Relaxed crystal structures

MnSnI4 (C2/m), relaxed in r2SCAN+U+rVV10:
{"group": "C2/m", "cell": {"a": 15.635, "b": 4.283, "c": 7.627, "beta": 117.95}, "sites": [["Mn", "2a", 0, 0, 0], ["Sn", "2d", 0, 0.5, 0.5], ["I", "4i", 0.1283, 0, 0.8179], ["I", "4i", 0.3772, 0, 0.7316]]}

MnNbI6 (R3), relaxed in r2SCAN+U+rVV10:
{"group": "R3", "cell": {"a": 7.132, "c": 20.02}, "sites": [["Mn", "3a", 0, 0, 0], ["Nb", "3a", 0, 0, 0.3322], ["I", "9b", 0.0179, 0.3432, 0.0809], ["I", "9b", 0.3208, 0.3405, 0.9173]]}

MnTiI4 (C2/m), relaxed in r2SCAN+U+rVV10:
{"group": "C2/m", "cell": {"a": 15.421, "b": 4.164, "c": 7.233, "beta": 117.98}, "sites": [["Mn", "2a", 0, 0, 0], ["Ti", "2d", 0, 0.5, 0.5], ["I", "4i", 0.1221, 0, 0.7904], ["I", "4i", 0.3783, 0, 0.7141]]}

MnTcI6 (R3), relaxed in r2SCAN+U+rVV10:
{"group": "R3", "cell": {"a": 7.061, "c": 19.833}, "sites": [["Mn", "3a", 0, 0, 0], ["Tc", "3a", 0, 0, 0.3316], ["I", "9b", 0.0195, 0.3513, 0.0792], ["I", "9b", 0.3235, 0.3469, 0.9177]]}

MnMoI6 (R3), relaxed in r2SCAN+U+rVV10:
{"group": "R3", "cell": {"a": 7.092, "c": 19.474}, "sites": [["Mn", "3a", 0, 0, 0], ["Mo", "3a", 0, 0, 0.3326], ["I", "9b", 0.0129, 0.3377, 0.0825], ["I", "9b", 0.326, 0.3345, 0.9172]]}

MnTiI5 (C2/m), relaxed in r2SCAN+U+rVV10:
{"group": "C2/m", "cell": {"a": 7.097, "b": 20.633, "c": 6.783, "beta": 90.5}, "sites": [["Mn", "4g", 0, 0.1969, 0], ["Ti", "4g", 0, 0.4028, 0], ["I", "4i", 0.3452, 0, 0.2392], ["I", "8j", 0.3375, 0.1983, 0.2433], ["I", "8j", 0.3207, 0.3981, 0.2409]]}

MnVI5 (P-1), relaxed in r2SCAN+U+rVV10:
{"group": "P-1", "cell": {"a": 6.753, "b": 7.089, "c": 10.748, "alpha": 108.99, "beta": 90.06, "gamma": 90.85}, "sites": [["Mn", "2i", 0.0002, 0.3055, 0.1075], ["V", "2i", 0.0029, 0.8971, 0.3065], ["I", "2i", 0.2348, 0.8479, 0.4988], ["I", "2i", 0.2383, 0.2192, 0.2983], ["I", "2i", 0.2394, 0.0375, 0.8924], ["I", "2i", 0.2422, 0.4194, 0.7043], ["I", "2i", 0.244, 0.6432, 0.1073]]}

MnTiI5 (P-1), relaxed in r2SCAN+U+rVV10:
{"group": "P-1", "cell": {"a": 7.106, "b": 10.921, "c": 7.938, "alpha": 95.66, "beta": 117.08, "gamma": 109}, "sites": [["Mn", "2i", 0.1957, 0.3937, -0.0017], ["Ti", "2i", 0.4038, 0.8055, 0.001], ["I", "2i", 0.4928, 0.0486, 0.2419], ["I", "2i", 0.6813, 0.4447, 0.2436], ["I", "2i", 0.2876, 0.6529, 0.2459], ["I", "2i", 0.8633, 0.8443, 0.2418], ["I", "2i", 0.0665, 0.2527, 0.2389]]}

MnTiI5 (P2/c), relaxed in r2SCAN+U+rVV10:
{"group": "P2/c", "cell": {"a": 9.268, "b": 5.895, "c": 13.056, "beta": 134.45}, "sites": [["Mn", "2e", 0, 0.005, 0.25], ["Ti", "2f", 0.5, 0.2128, 0.25], ["I", "2f", 0.5, 0.7481, 0.25], ["I", "4g", 0.114, 0.2616, 0.9651], ["I", "4g", 0.3187, 0.2709, 0.3518]]}
